Relaxed surfaces of MnNi (Pm-3m)

Miller indices refer to the conventional cell with roughly a = 2.9 Å. A slab's termination, or an adsorbate's site, needn't be the most stable one. Unless it was free, the lattice is the bulk crystal's, which may come from another functional.

A (110) slab (5 Mn and 5 Ni atoms, net moment 22.3 μB), relaxed in RPBE:
10
Lattice="2.9544 0 0 0 4.1782 0 0 0 22.6363" pbc="T T F"
Mn 0 2.089 7.091
Ni 1.477 0 7.282
Mn 0 0 9.231
Ni 1.477 2.089 9.227
Ni 1.477 0 11.318
Mn 0 2.089 11.318
Mn 0 0 13.406
Ni 1.477 2.089 13.409
Ni 1.477 0 15.354
Mn 0 2.089 15.545

A (110) slab with C added as an adsorbate (1 C, 20 Mn and 20 Ni atoms, net moment 87.4 μB), relaxed in RPBE with the first 24 atoms held:
41
Lattice="5.9088 4.1782 0 -5.9088 4.1782 0 0 0 22.6363" pbc="T T F"
Mn -2.954 2.089 5.841
Mn 0 2.089 5.841
Mn 2.954 2.089 5.841
Mn 0 6.267 5.841
Ni -4.432 4.178 6.032
Ni -1.477 4.178 6.032
Ni 1.477 4.178 6.032
Ni 4.432 4.178 6.032
Mn 0 0 7.981
Ni -1.477 2.089 7.977
Ni 1.477 2.089 7.977
Mn -2.954 4.178 7.981
Mn 0 4.178 7.981
Mn 2.954 4.178 7.981
Ni -1.477 6.267 7.977
Ni 1.477 6.267 7.977
Mn -2.954 2.089 10.068
Mn 0 2.089 10.068
Mn 2.954 2.089 10.068
Ni -4.432 4.178 10.068
Ni -1.477 4.178 10.068
Ni 1.477 4.178 10.068
Ni 4.432 4.178 10.068
Mn 0 6.267 10.068
Ni 1.503 2.089 12.147
Mn -5.906 4.178 12.14
Mn -2.957 4.179 12.14
Mn 0.003 4.179 12.14
Mn 2.952 4.178 12.14
Ni 1.451 6.267 12.147
Ni -1.477 6.267 12.18
Ni -1.477 2.089 12.285
Ni -1.477 4.033 14.131
Ni -4.431 4.179 14.08
Ni 1.477 4.179 14.08
Ni 4.432 4.324 14.131
Mn -2.882 6.267 14.312
Mn -0.072 6.267 14.312
C -1.477 2.089 14.442
Mn 0.348 2.089 14.355
Mn 2.606 6.268 14.355

A (110) slab with O added as an adsorbate (20 Mn, 20 Ni and 1 O atoms, net moment 88.5 μB), relaxed in RPBE with the first 24 atoms held:
41
Lattice="5.9088 4.1782 0 -5.9088 4.1782 0 0 0 22.6363" pbc="T T F"
Mn -2.954 2.089 5.841
Mn 0 2.089 5.841
Mn 2.954 2.089 5.841
Mn 0 6.267 5.841
Ni -4.432 4.178 6.032
Ni -1.477 4.178 6.032
Ni 1.477 4.178 6.032
Ni 4.432 4.178 6.032
Mn 0 0 7.981
Ni -1.477 2.089 7.977
Ni 1.477 2.089 7.977
Mn -2.954 4.178 7.981
Mn 0 4.178 7.981
Mn 2.954 4.178 7.981
Ni -1.477 6.267 7.977
Ni 1.477 6.267 7.977
Mn -2.954 2.089 10.068
Mn 0 2.089 10.068
Mn 2.954 2.089 10.068
Ni -4.432 4.178 10.068
Ni -1.477 4.178 10.068
Ni 1.477 4.178 10.068
Ni 4.432 4.178 10.068
Mn 0 6.267 10.068
Ni -1.477 2.089 12.129
Mn -2.96 4.162 12.132
Mn 0.006 4.162 12.132
Ni 1.458 2.071 12.174
Mn 2.96 4.163 12.16
Ni 1.496 6.249 12.174
Ni -1.477 6.262 12.187
Mn -0.006 8.341 12.16
Ni -4.4 4.108 14.078
Ni 1.445 4.108 14.078
Ni -1.477 4.161 14.054
Ni 4.432 4.014 14.171
Mn -0.023 2.03 14.34
Mn -2.983 6.197 14.292
Mn 0.028 6.197 14.292
Mn 2.977 6.208 14.34
O -1.477 1.351 15.34

A (110) slab with O added as an adsorbate (20 Mn, 20 Ni and 1 O atoms, net moment 88.8 μB), relaxed in RPBE with the first 24 atoms held:
41
Lattice="5.9088 4.1782 0 -5.9088 4.1782 0 0 0 22.6363" pbc="T T F"
Mn -2.954 2.089 5.841
Mn 0 2.089 5.841
Mn 2.954 2.089 5.841
Mn 0 6.267 5.841
Ni -4.432 4.178 6.032
Ni -1.477 4.178 6.032
Ni 1.477 4.178 6.032
Ni 4.432 4.178 6.032
Mn 0 0 7.981
Ni -1.477 2.089 7.977
Ni 1.477 2.089 7.977
Mn -2.954 4.178 7.981
Mn 0 4.178 7.981
Mn 2.954 4.178 7.981
Ni -1.477 6.267 7.977
Ni 1.477 6.267 7.977
Mn -2.954 2.089 10.068
Mn 0 2.089 10.068
Mn 2.954 2.089 10.068
Ni -4.432 4.178 10.068
Ni -1.477 4.178 10.068
Ni 1.477 4.178 10.068
Ni 4.432 4.178 10.068
Mn 0 6.267 10.068
Mn 0.003 0.005 12.149
Ni 1.477 2.089 12.137
Mn -2.957 4.183 12.149
Mn 0.003 4.173 12.149
Mn 2.951 4.173 12.149
Ni -1.476 2.089 12.163
Ni -1.479 6.267 12.163
Ni 1.477 6.267 12.193
Ni -4.432 4.153 14.137
Ni -1.477 4.178 14.076
Ni 1.477 4.203 14.137
Ni 4.432 4.178 14.076
Mn -2.946 2.089 14.305
Mn -0.039 2.089 14.298
Mn -2.915 6.267 14.298
Mn -0.008 6.267 14.305
O 1.477 2.089 15.363

A (110) slab (20 Mn and 20 Ni atoms, net moment 89.1 μB), relaxed in RPBE with the first 24 atoms held:
40
Lattice="5.9088 4.1782 0 -5.9088 4.1782 0 0 0 22.6363" pbc="T T F"
Mn -2.954 2.089 5.841
Mn 0 2.089 5.841
Mn 2.954 2.089 5.841
Mn 0 6.267 5.841
Ni -4.432 4.178 6.032
Ni -1.477 4.178 6.032
Ni 1.477 4.178 6.032
Ni 4.432 4.178 6.032
Mn 0 0 7.981
Ni -1.477 2.089 7.977
Ni 1.477 2.089 7.977
Mn -2.954 4.178 7.981
Mn 0 4.178 7.981
Mn 2.954 4.178 7.981
Ni -1.477 6.267 7.977
Ni 1.477 6.267 7.977
Mn -2.954 2.089 10.068
Mn 0 2.089 10.068
Mn 2.954 2.089 10.068
Ni -4.432 4.178 10.068
Ni -1.477 4.178 10.068
Ni 1.477 4.178 10.068
Ni 4.432 4.178 10.068
Mn 0 6.267 10.068
Ni -1.477 2.079 12.159
Ni 1.476 2.079 12.159
Mn -2.954 4.169 12.154
Mn 0 4.169 12.154
Mn 2.954 4.168 12.155
Ni -1.477 6.257 12.158
Ni 1.478 6.257 12.159
Mn 0 8.346 12.155
Ni -4.43 4.16 14.101
Ni -1.477 4.161 14.101
Ni 1.476 4.16 14.101
Ni 4.432 4.161 14.098
Mn 0 2.072 14.295
Mn 2.955 6.25 14.295
Mn -2.954 6.251 14.294
Mn 0 6.251 14.294
